Relaxed surfaces of KNbSe2 (P63/mmc)

Miller indices refer to the conventional cell with roughly a = 3.6 Å, c = 16.4 Å. A slab's termination, or an adsorbate's site, needn't be the most stable one. Unless it was free, the lattice is the bulk crystal's, which may come from another functional.

A (0001) slab (4 K, 4 Nb and 8 Se atoms), relaxed in r2SCAN+rVV10:
16
Lattice="3.5927 0 0 0 6.2228 0 0 0 31.7284" pbc="T T F"
K 0 6.198 7.923
Se 0 2.096 10.192
Se 1.796 5.167 10.217
Nb 0 0.014 11.816
Nb 1.796 3.097 11.819
Se 0 2.074 13.449
Se 1.796 5.186 13.439
K 1.796 3.116 15.867
K 0 6.218 15.861
Se 1.796 1.037 18.28
Se 0 4.148 18.289
Nb 0 0.014 19.909
Nb 1.796 3.097 19.913
Se 1.796 1.015 21.537
Se 0 4.167 21.511
K 1.796 3.136 23.805

A (0001) slab (2 K, 2 Nb and 4 Se atoms), relaxed in r2SCAN+rVV10 with the first 3 atoms held:
8
Lattice="3.5927 0 0 -1.7964 3.1114 0 0 0 29.3108" pbc="T T F"
Nb 0 0 11.822
Se 0 2.074 13.447
K 0 0 15.864
K 0 0 7.794
Se 0 2.074 10.193
Se 1.796 1.037 18.273
Nb 0 0 19.916
Se 1.796 1.037 21.504
